Relaxed point defects in SrNb2O4 (Pbcm)

Each is one defect in a periodic cell, named by the atoms that it adds and removes. Nearby atoms may have rearranged, and its site needn't be the most stable one. Unless it was free, the lattice is the bulk crystal's, which may come from another functional.

One Sr vacancy (Nb32O64Sr15, charge -2), loosely relaxed in r2SCAN:
111
Lattice="0 0 -11.7577 10.1831 0 -5.8788 0 -12.5365 0" pbc="T T T"
O 7.699 -10.732 -16.171
Nb 9.385 -9.431 -16.17
O 7.681 -8.119 -16.171
Sr 9.178 -6.228 -16.168
O 5.125 -10.754 -14.668
Nb 6.847 -9.41 -14.699
O 10.146 -4.5 -14.677
Nb 8.428 -3.157 -14.702
O 10.13 -1.889 -14.721
Sr 9.321 -0.029 -13.48
O 2.589 -10.671 -13.24
O 7.706 -10.691 -13.235
Nb 4.286 -9.368 -13.231
Nb 9.376 -9.349 -13.231
O 2.615 -8.074 -13.228
O 7.691 -8.07 -13.231
Sr 6.087 -6.309 -13.236
O 7.582 -4.423 -13.219
Nb 5.901 -3.088 -13.23
O 7.602 -1.801 -13.242
Sr 4.011 -0.043 -13.147
O 5.138 -10.745 -11.788
Nb 6.851 -9.403 -11.763
O 5.057 -4.478 -11.788
O 10.135 -4.482 -11.782
Nb 3.332 -3.142 -11.751
Nb 8.432 -3.122 -11.765
O 10.14 -1.788 -11.756
Nb 1.754 -9.406 -11.745
O 5.139 -8.058 -11.736
O 0.043 -8.041 -11.732
O 5.052 -1.791 -11.725
Sr 6.128 -12.491 -10.291
O 2.602 -10.684 -10.291
O 7.703 -10.714 -10.292
Nb 4.277 -9.438 -10.291
Nb 9.376 -9.432 -10.291
O 2.6 -8.104 -10.291
O 7.684 -8.112 -10.292
Sr 4.098 -6.224 -10.29
Sr 9.173 -6.218 -10.289
O 2.48 -4.475 -10.289
O 7.579 -4.447 -10.289
Nb 0.817 -3.154 -10.289
Nb 5.899 -3.168 -10.289
O 2.507 -1.894 -10.29
O 7.589 -1.85 -10.289
O 0.043 -8.041 -8.85
O 5.051 -1.792 -8.852
O 0.041 -10.656 -8.795
O 5.139 -10.744 -8.796
Nb 1.755 -9.407 -8.836
Nb 6.851 -9.403 -8.82
O 5.14 -8.058 -8.847
O 5.055 -4.478 -8.79
O 10.135 -4.482 -8.797
Nb 3.331 -3.142 -8.828
Nb 8.431 -3.122 -8.813
O 10.14 -1.788 -8.823
Nb 4.285 -9.368 -7.353
Nb 9.377 -9.348 -7.35
O 2.615 -8.073 -7.354
O 7.691 -8.07 -7.352
Sr 1.009 -6.317 -7.354
O 7.581 -4.422 -7.358
Nb 0.803 -3.123 -7.355
Sr 4.011 -0.043 -7.43
O 2.59 -10.672 -7.343
O 7.707 -10.691 -7.35
Sr 6.087 -6.309 -7.346
O 2.505 -4.434 -7.341
Nb 5.901 -3.088 -7.35
O 2.473 -1.837 -7.345
O 7.602 -1.802 -7.335
Sr 9.321 -0.029 -7.098
O 5.125 -10.753 -5.916
O 0.042 -10.736 -5.921
Nb 1.75 -9.394 -5.884
Nb 6.848 -9.409 -5.885
O 5.133 -8.063 -5.852
O 5.047 -4.471 -5.907
O 10.147 -4.5 -5.902
Nb 8.43 -3.157 -5.876
Nb 3.334 -3.134 -5.879
O 10.131 -1.888 -5.857
O 5.038 -1.781 -5.863
O 0.042 -8.045 -5.847
Sr 0.94 -12.491 -4.412
Sr 6.073 -12.496 -4.412
O 2.592 -10.729 -4.413
Nb 4.281 -9.446 -4.412
O 2.598 -8.112 -4.413
Sr 4.088 -6.224 -4.411
O 2.48 -4.461 -4.411
O 7.549 -4.477 -4.41
Nb 0.803 -3.164 -4.412
Nb 5.89 -3.163 -4.41
O 7.586 -1.858 -4.41
O 2.485 -1.842 -4.41
O 5.134 -8.062 -2.974
O 0.042 -8.045 -2.977
O 5.038 -1.78 -2.957
O 0.041 -10.735 -2.904
Nb 1.751 -9.395 -2.942
O 5.047 -4.473 -2.914
Nb 3.335 -3.134 -2.943
Sr 1.01 -6.317 -1.47
O 2.505 -4.433 -1.48
Nb 0.803 -3.122 -1.466
O 2.473 -1.837 -1.477
O 0.042 -10.656 -0.03

One Nb vacancy (Nb31O64Sr16, charge +1), loosely relaxed in r2SCAN:
111
Lattice="0 0 -11.7577 10.1831 0 -5.8788 0 -12.5365 0" pbc="T T T"
O 7.699 -10.708 -16.169
Nb 9.386 -9.444 -16.169
O 7.713 -8.095 -16.17
Sr 9.287 -6.183 -16.169
O 7.671 -4.404 -16.168
O 7.663 -1.882 -16.167
O 5.143 -10.739 -14.676
Nb 6.853 -9.385 -14.704
Nb 8.448 -3.13 -14.609
O 10.043 -1.789 -14.567
O 10.035 -4.458 -14.52
Sr 9.151 -12.534 -13.173
O 2.596 -10.691 -13.247
O 7.677 -10.671 -13.236
Nb 4.287 -9.37 -13.232
Nb 9.38 -9.366 -13.233
O 2.609 -8.089 -13.219
O 7.706 -8.073 -13.222
Sr 6.099 -6.334 -13.23
O 7.562 -4.394 -13.214
Nb 5.885 -3.098 -13.241
O 7.564 -1.83 -13.213
Sr 4.062 -0.028 -13.224
O 2.437 -4.36 -13.147
O 2.439 -1.834 -13.148
O 5.135 -10.754 -11.797
Nb 1.753 -9.435 -11.756
Nb 6.844 -9.404 -11.76
O 5.057 -4.45 -11.786
O 10.14 -4.456 -11.761
O 0.06 -8.076 -11.731
O 5.128 -8.073 -11.729
Nb 3.395 -3.113 -11.687
Nb 8.415 -3.137 -11.731
O 5.083 -1.809 -11.749
O 10.135 -1.813 -11.71
Sr 6.071 -12.471 -10.29
O 2.585 -10.77 -10.291
O 7.702 -10.734 -10.29
Nb 4.274 -9.464 -10.29
Nb 9.377 -9.438 -10.29
O 2.591 -8.149 -10.291
O 7.681 -8.122 -10.29
Sr 4.087 -6.266 -10.29
Sr 9.182 -6.256 -10.289
O 7.571 -4.475 -10.29
O 2.634 -4.387 -10.292
Nb 5.924 -3.167 -10.288
O 2.745 -1.777 -10.293
O 7.588 -1.833 -10.289
Sr 0.973 -0.172 -10.294
O 5.129 -8.072 -8.851
Nb 3.395 -3.114 -8.892
O 10.132 -1.816 -8.866
O 0.036 -10.759 -8.795
O 5.135 -10.754 -8.783
Nb 1.753 -9.435 -8.825
Nb 6.844 -9.405 -8.821
O 0.06 -8.075 -8.849
O 10.137 -4.455 -8.818
O 5.053 -4.446 -8.789
Nb 8.415 -3.138 -8.846
O 5.078 -1.814 -8.825
O 2.61 -8.089 -7.362
O 7.706 -8.073 -7.358
Sr 1.006 -6.326 -7.356
O 2.439 -4.36 -7.431
O 7.561 -4.39 -7.361
O 2.442 -1.837 -7.429
O 7.563 -1.834 -7.363
Sr 9.151 0.001 -7.405
O 2.596 -10.691 -7.335
O 7.678 -10.672 -7.345
Nb 4.287 -9.371 -7.349
Nb 9.381 -9.365 -7.347
Sr 6.099 -6.335 -7.349
Nb 0.714 -3.089 -7.334
Nb 5.885 -3.098 -7.335
Sr 4.062 -0.028 -7.35
O 10.036 -4.457 -6.06
Nb 8.446 -3.129 -5.965
O 10.044 -1.789 -6.012
O 0.048 -10.739 -5.902
O 5.143 -10.74 -5.904
Nb 1.758 -9.398 -5.881
Nb 6.854 -9.385 -5.877
O 0.045 -8.061 -5.853
O 5.134 -8.054 -5.855
O 5.041 -4.466 -5.902
Nb 3.318 -3.13 -5.907
O 5.041 -1.8 -5.845
Sr 1.025 -12.468 -4.411
Sr 6.127 -12.481 -4.411
O 2.616 -10.72 -4.412
Nb 4.291 -9.434 -4.411
O 2.597 -8.114 -4.412
Sr 4.09 -6.241 -4.41
O 2.493 -4.447 -4.409
Nb 0.819 -3.169 -4.41
Nb 5.922 -3.168 -4.41
O 2.501 -1.855 -4.409
O 0.045 -8.06 -2.969
O 5.133 -8.054 -2.968
O 5.04 -1.802 -2.974
O 0.048 -10.738 -2.92
Nb 1.758 -9.398 -2.942
O 5.041 -4.465 -2.917
Nb 3.319 -3.13 -2.914
Sr 1.005 -6.324 -1.467
Nb 0.717 -3.089 -1.482
O 0.036 -10.759 -0.028

One Nb vacancy (Nb31O64Sr16, charge -1, atomic moments summing to 1.7 μB), loosely relaxed in r2SCAN:
111
Lattice="0 0 -11.7577 10.1831 0 -5.8788 0 -12.5365 0" pbc="T T T"
O 7.692 -10.707 -16.169
Nb 9.383 -9.441 -16.169
O 7.711 -8.095 -16.169
Sr 9.289 -6.137 -16.168
O 5.138 -10.736 -14.676
Nb 6.85 -9.384 -14.702
Nb 8.46 -3.133 -14.667
O 10.056 -1.775 -14.582
O 10.052 -4.482 -14.534
O 2.596 -10.692 -13.246
O 7.677 -10.673 -13.235
Nb 4.284 -9.369 -13.23
Nb 9.378 -9.367 -13.232
O 2.602 -8.09 -13.218
O 7.701 -8.074 -13.222
Sr 6.101 -6.307 -13.229
O 7.572 -4.405 -13.223
Nb 5.896 -3.098 -13.237
O 7.567 -1.822 -13.22
Sr 4.07 -0.052 -13.214
Sr 9.157 -0.032 -13.184
O 5.134 -10.75 -11.793
Nb 1.748 -9.435 -11.755
Nb 6.841 -9.402 -11.759
O 5.057 -4.467 -11.789
O 10.146 -4.466 -11.767
O 0.057 -8.077 -11.732
O 5.126 -8.07 -11.73
Nb 3.361 -3.114 -11.7
Nb 8.424 -3.138 -11.747
O 5.085 -1.797 -11.749
O 10.14 -1.803 -11.718
Sr 6.073 -12.499 -10.29
O 2.58 -10.765 -10.29
O 7.696 -10.731 -10.29
Nb 4.272 -9.458 -10.289
Nb 9.375 -9.435 -10.29
O 2.589 -8.145 -10.29
O 7.682 -8.118 -10.29
Sr 4.075 -6.226 -10.289
Sr 9.188 -6.226 -10.29
O 7.574 -4.474 -10.291
O 2.606 -4.386 -10.29
Nb 5.915 -3.169 -10.289
O 2.74 -1.769 -10.29
O 7.593 -1.838 -10.29
Sr 0.967 -0.244 -10.29
Nb 3.354 -3.114 -8.869
O 10.138 -1.802 -8.863
O 0.033 -10.754 -8.796
O 5.134 -10.75 -8.787
Nb 1.749 -9.435 -8.825
Nb 6.842 -9.402 -8.821
O 0.057 -8.077 -8.848
O 5.127 -8.069 -8.849
O 5.055 -4.466 -8.79
O 10.144 -4.468 -8.815
Nb 8.422 -3.138 -8.832
O 5.082 -1.799 -8.829
O 2.603 -8.09 -7.362
O 7.701 -8.074 -7.358
Sr 1 -6.292 -7.362
Sr 6.1 -6.307 -7.351
O 2.474 -4.39 -7.386
O 7.571 -4.405 -7.357
Nb 0.759 -3.094 -7.368
O 2.463 -1.812 -7.38
O 7.566 -1.821 -7.36
Sr 4.073 -0.051 -7.362
Sr 9.157 -0.031 -7.394
O 2.597 -10.692 -7.335
O 7.678 -10.673 -7.345
Nb 4.284 -9.369 -7.35
Nb 9.378 -9.367 -7.347
Nb 5.894 -3.098 -7.343
O 10.051 -4.474 -6.047
O 10.056 -1.781 -5.997
O 0.045 -10.738 -5.901
O 5.139 -10.736 -5.904
Nb 1.754 -9.397 -5.882
Nb 6.85 -9.384 -5.878
O 0.043 -8.06 -5.855
O 5.13 -8.053 -5.856
O 5.044 -4.475 -5.906
Nb 3.327 -3.13 -5.893
Nb 8.455 -3.132 -5.911
O 5.045 -1.79 -5.848
Sr 1.017 -12.494 -4.413
Sr 6.112 -12.497 -4.411
O 2.609 -10.718 -4.411
Nb 4.287 -9.43 -4.411
O 2.596 -8.111 -4.412
Sr 4.09 -6.217 -4.41
O 2.488 -4.455 -4.408
O 7.611 -4.443 -4.411
Nb 0.815 -3.168 -4.412
Nb 5.911 -3.168 -4.41
O 7.616 -1.857 -4.409
O 2.502 -1.847 -4.407
O 0.043 -8.059 -2.967
O 5.131 -8.052 -2.966
O 5.045 -1.789 -2.97
O 0.045 -10.738 -2.922
Nb 1.754 -9.397 -2.941
O 5.044 -4.475 -2.913
Nb 3.326 -3.13 -2.921
Sr 0.999 -6.292 -1.462
Nb 0.751 -3.094 -1.457
O 2.47 -4.389 -1.427
O 2.459 -1.813 -1.432
O 0.033 -10.755 -0.026

One Nb vacancy (Nb31O64Sr16, charge -3), loosely relaxed in r2SCAN:
111
Lattice="0 0 -11.7577 10.1831 0 -5.8788 0 -12.5365 0" pbc="T T T"
O 7.688 -10.707 -16.169
Nb 9.381 -9.437 -16.169
O 7.71 -8.096 -16.169
Sr 9.297 -6.091 -16.169
O 5.137 -10.733 -14.677
Nb 6.849 -9.384 -14.702
O 5.045 -4.484 -14.668
Nb 8.465 -3.137 -14.705
O 10.068 -1.765 -14.597
O 10.069 -4.503 -14.546
O 2.598 -10.692 -13.246
O 7.679 -10.675 -13.235
Nb 4.283 -9.369 -13.229
Nb 9.378 -9.369 -13.233
O 2.599 -8.09 -13.219
O 7.699 -8.075 -13.222
Sr 6.1 -6.285 -13.229
O 7.574 -4.418 -13.223
Nb 5.9 -3.098 -13.229
O 7.561 -1.807 -13.218
Sr 4.077 -0.074 -13.202
Sr 9.163 -0.062 -13.194
O 5.135 -10.746 -11.789
Nb 1.747 -9.434 -11.755
Nb 6.841 -9.401 -11.759
O 5.057 -4.492 -11.791
O 10.149 -4.481 -11.767
Nb 8.43 -3.138 -11.761
O 0.056 -8.08 -11.734
O 5.126 -8.069 -11.732
Nb 3.325 -3.114 -11.714
O 5.088 -1.779 -11.747
O 10.14 -1.787 -11.715
Sr 6.081 -12.523 -10.29
O 2.58 -10.757 -10.291
O 7.695 -10.728 -10.29
Nb 4.272 -9.452 -10.29
Nb 9.375 -9.433 -10.29
O 2.588 -8.142 -10.29
O 7.683 -8.115 -10.291
Sr 4.059 -6.188 -10.29
Sr 9.187 -6.204 -10.29
O 7.574 -4.473 -10.294
O 2.569 -4.386 -10.287
Nb 5.902 -3.172 -10.289
O 2.736 -1.758 -10.286
O 7.595 -1.844 -10.292
Sr 0.962 -0.309 -10.291
Nb 3.323 -3.115 -8.853
O 10.139 -1.781 -8.866
O 0.032 -10.748 -8.798
O 5.135 -10.745 -8.792
Nb 1.747 -9.434 -8.825
Nb 6.841 -9.4 -8.821
O 0.056 -8.079 -8.846
O 5.126 -8.069 -8.848
O 5.057 -4.493 -8.789
O 10.147 -4.487 -8.814
Nb 8.428 -3.137 -8.819
O 5.089 -1.78 -8.831
Nb 4.283 -9.37 -7.351
O 2.599 -8.091 -7.362
O 7.698 -8.076 -7.358
Sr 0.996 -6.262 -7.364
O 2.5 -4.413 -7.352
O 7.575 -4.423 -7.362
Nb 0.79 -3.098 -7.385
Nb 5.9 -3.1 -7.351
O 7.556 -1.799 -7.366
Sr 4.08 -0.075 -7.376
Sr 9.162 -0.06 -7.386
O 2.599 -10.693 -7.336
O 7.679 -10.674 -7.347
Nb 9.378 -9.368 -7.347
Sr 6.099 -6.285 -7.349
O 2.474 -1.794 -7.34
O 10.065 -4.495 -6.035
O 10.064 -1.771 -5.982
O 0.044 -10.737 -5.9
O 5.137 -10.734 -5.904
Nb 1.753 -9.397 -5.883
Nb 6.849 -9.384 -5.878
O 0.042 -8.061 -5.857
O 5.129 -8.053 -5.857
O 5.046 -4.482 -5.906
Nb 3.332 -3.129 -5.885
Nb 8.46 -3.135 -5.875
O 5.05 -1.78 -5.85
Sr 1.013 -12.515 -4.413
Sr 6.1 -12.512 -4.411
O 2.606 -10.716 -4.412
Nb 4.286 -9.428 -4.411
O 2.596 -8.109 -4.412
Sr 4.09 -6.196 -4.41
O 2.484 -4.463 -4.406
O 7.565 -4.473 -4.409
Nb 0.808 -3.168 -4.41
Nb 5.91 -3.169 -4.408
O 2.502 -1.841 -4.406
O 7.585 -1.839 -4.407
O 0.042 -8.06 -2.966
O 5.129 -8.052 -2.965
O 5.048 -1.778 -2.969
O 0.045 -10.736 -2.924
Nb 1.753 -9.397 -2.94
Nb 3.33 -3.13 -2.926
Sr 0.994 -6.263 -1.459
O 2.496 -4.413 -1.459
O 2.471 -1.793 -1.47
Nb 0.781 -3.097 -1.438
O 0.032 -10.748 -0.025

One Nb vacancy (Nb31O64Sr16, charge -2, atomic moments summing to 0.8 μB), loosely relaxed in r2SCAN:
111
Lattice="0 0 -11.7577 10.1831 0 -5.8788 0 -12.5365 0" pbc="T T T"
O 7.69 -10.707 -16.168
Nb 9.382 -9.44 -16.168
O 7.71 -8.096 -16.169
Sr 9.296 -6.12 -16.167
O 5.138 -10.734 -14.677
Nb 6.849 -9.383 -14.701
Nb 8.461 -3.135 -14.68
O 10.05 -1.75 -14.58
O 10.048 -4.511 -14.527
O 2.597 -10.692 -13.246
O 7.676 -10.672 -13.235
Nb 4.283 -9.369 -13.229
Nb 9.377 -9.367 -13.232
O 2.6 -8.091 -13.218
O 7.699 -8.073 -13.221
Sr 6.101 -6.295 -13.227
O 7.576 -4.408 -13.219
Nb 5.897 -3.098 -13.232
O 7.567 -1.817 -13.215
Sr 4.077 -0.061 -13.21
Sr 9.156 -0.041 -13.178
O 5.134 -10.747 -11.79
Nb 1.747 -9.435 -11.754
Nb 6.84 -9.4 -11.759
O 5.056 -4.48 -11.789
O 10.145 -4.472 -11.766
O 0.056 -8.08 -11.733
O 5.125 -8.069 -11.731
Nb 3.33 -3.116 -11.714
Nb 8.425 -3.138 -11.747
O 5.083 -1.788 -11.747
O 10.138 -1.796 -11.714
Sr 6.074 -12.509 -10.29
O 2.58 -10.76 -10.29
O 7.695 -10.729 -10.29
Nb 4.272 -9.454 -10.289
Nb 9.375 -9.433 -10.289
O 2.587 -8.144 -10.29
O 7.682 -8.116 -10.289
Sr 4.067 -6.208 -10.29
Sr 9.188 -6.216 -10.289
O 7.574 -4.477 -10.29
O 2.583 -4.397 -10.286
Nb 5.911 -3.171 -10.291
O 2.728 -1.763 -10.287
O 7.592 -1.837 -10.289
Sr 0.959 -0.269 -10.286
Nb 3.335 -3.116 -8.871
O 10.141 -1.79 -8.866
O 0.031 -10.75 -8.795
O 5.134 -10.748 -8.79
Nb 1.747 -9.435 -8.825
Nb 6.84 -9.402 -8.82
O 0.056 -8.079 -8.846
O 5.126 -8.069 -8.847
O 5.057 -4.478 -8.792
O 10.148 -4.478 -8.813
Nb 8.428 -3.137 -8.831
O 5.085 -1.792 -8.833
Nb 4.283 -9.37 -7.35
O 2.601 -8.092 -7.361
O 7.699 -8.075 -7.358
Sr 0.996 -6.281 -7.361
Sr 6.101 -6.296 -7.353
O 2.482 -4.401 -7.371
O 7.577 -4.411 -7.362
Nb 0.773 -3.094 -7.374
O 2.466 -1.803 -7.364
O 7.567 -1.815 -7.364
Sr 4.075 -0.063 -7.369
Sr 9.162 -0.044 -7.393
O 2.597 -10.693 -7.335
O 7.678 -10.675 -7.346
Nb 9.377 -9.368 -7.346
Nb 5.898 -3.099 -7.346
O 10.056 -4.492 -6.038
O 10.055 -1.767 -5.987
O 0.044 -10.737 -5.899
O 5.138 -10.736 -5.903
Nb 1.753 -9.397 -5.881
Nb 6.849 -9.384 -5.878
O 0.042 -8.06 -5.855
O 5.129 -8.053 -5.857
O 5.049 -4.479 -5.907
Nb 3.331 -3.131 -5.894
Nb 8.466 -3.135 -5.901
O 5.05 -1.785 -5.85
Sr 1.017 -12.505 -4.412
Sr 6.11 -12.505 -4.412
O 2.608 -10.717 -4.411
Nb 4.286 -9.429 -4.411
O 2.596 -8.109 -4.412
Sr 4.092 -6.208 -4.41
O 2.489 -4.46 -4.413
O 7.6 -4.454 -4.41
Nb 0.814 -3.168 -4.411
Nb 5.917 -3.169 -4.412
O 7.609 -1.851 -4.409
O 2.505 -1.844 -4.413
O 0.042 -8.06 -2.966
O 5.13 -8.051 -2.965
O 5.052 -1.784 -2.973
O 0.045 -10.737 -2.922
Nb 1.753 -9.397 -2.94
O 5.05 -4.479 -2.916
Nb 3.332 -3.13 -2.931
Sr 0.995 -6.279 -1.459
O 2.488 -4.406 -1.455
O 2.471 -1.8 -1.464
Nb 0.779 -3.094 -1.446
O 0.031 -10.751 -0.026

One Nb vacancy (Nb31O64Sr16, charge -4, atomic moments summing to 0.8 μB), loosely relaxed in r2SCAN:
111
Lattice="0 0 -11.7577 10.1831 0 -5.8788 0 -12.5365 0" pbc="T T T"
O 7.686 -10.708 -16.169
Nb 9.38 -9.437 -16.169
O 7.708 -8.098 -16.17
Sr 9.3 -6.074 -16.169
O 5.135 -10.735 -14.677
Nb 6.847 -9.385 -14.702
O 5.045 -4.488 -14.667
Nb 8.468 -3.137 -14.717
O 10.063 -1.736 -14.597
O 10.076 -4.529 -14.545
O 2.597 -10.694 -13.246
O 7.678 -10.675 -13.235
Nb 4.281 -9.371 -13.229
Nb 9.376 -9.369 -13.233
O 2.598 -8.092 -13.218
O 7.696 -8.075 -13.223
Sr 6.099 -6.276 -13.229
O 7.58 -4.427 -13.219
Nb 5.904 -3.101 -13.225
O 7.556 -1.798 -13.211
Sr 4.08 -0.085 -13.192
Sr 9.161 -0.072 -13.19
O 5.135 -10.745 -11.787
Nb 1.746 -9.434 -11.754
Nb 6.839 -9.4 -11.759
O 5.061 -4.503 -11.789
O 10.148 -4.486 -11.766
Nb 8.433 -3.138 -11.765
O 0.055 -8.081 -11.735
O 5.125 -8.07 -11.734
Nb 3.315 -3.115 -11.719
O 5.093 -1.776 -11.746
O 10.136 -1.775 -11.71
O 2.58 -10.755 -10.291
O 7.694 -10.726 -10.29
Nb 4.271 -9.45 -10.29
Nb 9.374 -9.43 -10.29
O 2.588 -8.142 -10.291
O 7.682 -8.114 -10.291
Sr 4.053 -6.175 -10.289
Sr 9.186 -6.193 -10.29
O 7.576 -4.474 -10.292
O 2.558 -4.41 -10.288
Nb 5.898 -3.177 -10.288
O 7.594 -1.848 -10.29
O 2.752 -1.729 -10.288
Sr 0.963 -0.322 -10.29
Sr 6.087 0.001 -10.29
O 10.136 -1.77 -8.869
O 0.031 -10.744 -8.798
O 5.135 -10.744 -8.795
Nb 1.747 -9.434 -8.827
Nb 6.84 -9.4 -8.821
O 0.056 -8.081 -8.845
O 5.126 -8.07 -8.847
O 5.061 -4.503 -8.789
O 10.148 -4.493 -8.813
Nb 3.312 -3.115 -8.848
Nb 8.432 -3.138 -8.813
O 5.093 -1.779 -8.832
Nb 4.282 -9.372 -7.352
O 2.599 -8.093 -7.363
O 7.696 -8.076 -7.358
Sr 0.997 -6.25 -7.369
O 7.581 -4.43 -7.361
Nb 0.799 -3.096 -7.393
Nb 5.904 -3.103 -7.353
O 7.553 -1.793 -7.369
Sr 4.083 -0.086 -7.385
Sr 9.161 -0.07 -7.387
O 2.598 -10.694 -7.337
O 7.679 -10.674 -7.347
Nb 9.377 -9.368 -7.347
Sr 6.099 -6.275 -7.35
O 2.508 -4.419 -7.342
O 2.478 -1.786 -7.332
O 10.073 -4.521 -6.035
O 10.062 -1.742 -5.983
O 0.044 -10.735 -5.899
O 5.136 -10.735 -5.905
Nb 1.752 -9.396 -5.882
Nb 6.848 -9.385 -5.879
O 0.042 -8.06 -5.859
O 5.128 -8.055 -5.857
O 5.047 -4.487 -5.908
Nb 3.333 -3.128 -5.886
Nb 8.464 -3.136 -5.862
O 5.052 -1.775 -5.852
Sr 1.011 -12.525 -4.413
Sr 6.097 -12.522 -4.412
O 2.604 -10.716 -4.412
Nb 4.284 -9.428 -4.411
O 2.597 -8.107 -4.413
Sr 4.089 -6.185 -4.411
O 2.482 -4.464 -4.407
O 7.55 -4.482 -4.41
Nb 0.804 -3.166 -4.41
Nb 5.91 -3.17 -4.409
O 2.503 -1.839 -4.407
O 7.579 -1.836 -4.408
O 0.042 -8.059 -2.965
O 5.128 -8.052 -2.966
O 5.05 -1.774 -2.967
O 0.044 -10.734 -2.924
Nb 1.752 -9.396 -2.941
Nb 3.333 -3.128 -2.928
Sr 0.994 -6.251 -1.454
O 2.504 -4.417 -1.469
O 2.474 -1.788 -1.48
Nb 0.79 -3.095 -1.43
O 0.031 -10.745 -0.026

One O vacancy (Nb32O63Sr16, charge -2, atomic moments summing to 1.5 μB), loosely relaxed in r2SCAN:
111
Lattice="0 0 -11.7577 10.1831 0 -5.8788 0 -12.5365 0" pbc="T T T"
O 10.153 -1.807 -17.617
O 7.695 -10.728 -16.166
Nb 9.378 -9.45 -16.166
O 7.695 -8.124 -16.166
Sr 9.205 -6.217 -16.167
O 5.136 -10.74 -14.669
Nb 6.847 -9.401 -14.694
O 5.136 -8.058 -14.719
Nb 8.431 -3.136 -14.703
O 10.152 -1.806 -14.725
O 10.102 -4.498 -14.644
O 2.6 -10.692 -13.233
O 7.687 -10.688 -13.223
Nb 4.287 -9.368 -13.222
Nb 9.377 -9.373 -13.225
O 2.607 -8.088 -13.219
O 7.699 -8.078 -13.227
Sr 6.081 -6.292 -13.19
O 7.584 -4.423 -13.231
Nb 5.899 -3.092 -13.234
O 7.581 -1.807 -13.23
Sr 4.088 -0.07 -13.214
Sr 9.19 -0.065 -13.232
O 5.135 -10.737 -11.779
Nb 1.755 -9.421 -11.755
Nb 6.843 -9.395 -11.754
O 5.032 -4.483 -11.803
O 10.142 -4.485 -11.788
Nb 3.339 -3.113 -11.786
Nb 8.423 -3.142 -11.761
O 0.045 -8.084 -11.728
O 5.122 -8.059 -11.725
O 5.094 -1.757 -11.728
O 10.13 -1.791 -11.728
Sr 6.111 -12.51 -10.29
O 2.612 -10.745 -10.286
O 7.702 -10.717 -10.288
Nb 4.283 -9.431 -10.286
Nb 9.38 -9.433 -10.286
O 2.585 -8.145 -10.287
O 7.693 -8.113 -10.288
Sr 9.196 -6.213 -10.291
Sr 3.869 -6.098 -10.299
O 7.565 -4.473 -10.294
Nb 0.844 -3.267 -10.293
Nb 5.87 -3.173 -10.292
O 2.489 -1.876 -10.292
O 7.589 -1.859 -10.292
Sr 1.007 -0.017 -10.291
O 5.122 -8.059 -8.851
O 5.089 -1.761 -8.857
O 10.128 -1.791 -8.856
O 0.041 -10.758 -8.791
O 5.136 -10.737 -8.796
Nb 1.754 -9.422 -8.818
Nb 6.844 -9.395 -8.819
O 0.044 -8.085 -8.845
O 5.027 -4.481 -8.783
O 10.142 -4.487 -8.798
Nb 3.335 -3.114 -8.799
Nb 8.422 -3.142 -8.825
O 7.687 -10.688 -7.353
Nb 4.287 -9.368 -7.351
O 2.606 -8.09 -7.353
Sr 1.027 -6.284 -7.397
Sr 6.076 -6.292 -7.392
O 7.583 -4.425 -7.356
Nb 0.812 -3.103 -7.356
Nb 5.897 -3.093 -7.352
O 7.579 -1.805 -7.356
Sr 4.09 -0.068 -7.364
O 2.6 -10.693 -7.342
Nb 9.377 -9.372 -7.347
O 7.699 -8.076 -7.348
O 2.509 -4.415 -7.315
O 2.444 -1.772 -7.312
Sr 9.19 -0.065 -7.347
O 0.044 -10.745 -5.903
O 5.135 -10.741 -5.907
Nb 1.756 -9.403 -5.878
Nb 6.847 -9.4 -5.88
O 0.049 -8.064 -5.859
O 5.136 -8.059 -5.855
O 5.049 -4.471 -5.906
O 10.102 -4.497 -5.941
Nb 3.337 -3.117 -5.876
Nb 8.431 -3.137 -5.882
O 5.058 -1.774 -5.85
Sr 1.005 -12.507 -4.41
Sr 6.093 -12.502 -4.412
O 2.609 -10.723 -4.408
Nb 4.288 -9.434 -4.408
O 2.6 -8.116 -4.409
Sr 4.092 -6.203 -4.41
O 2.483 -4.456 -4.414
O 7.568 -4.464 -4.417
Nb 0.803 -3.171 -4.414
Nb 5.902 -3.163 -4.416
O 2.492 -1.834 -4.414
O 7.596 -1.842 -4.413
O 0.048 -8.061 -2.959
Nb 3.337 -3.116 -2.951
O 5.059 -1.774 -2.976
O 0.044 -10.743 -2.915
Nb 1.757 -9.402 -2.936
O 5.05 -4.47 -2.923
O 2.51 -4.417 -1.513
Nb 0.81 -3.104 -1.473
O 2.439 -1.771 -1.517
Sr 1.023 -6.285 -1.427
O 0.041 -10.758 -0.026
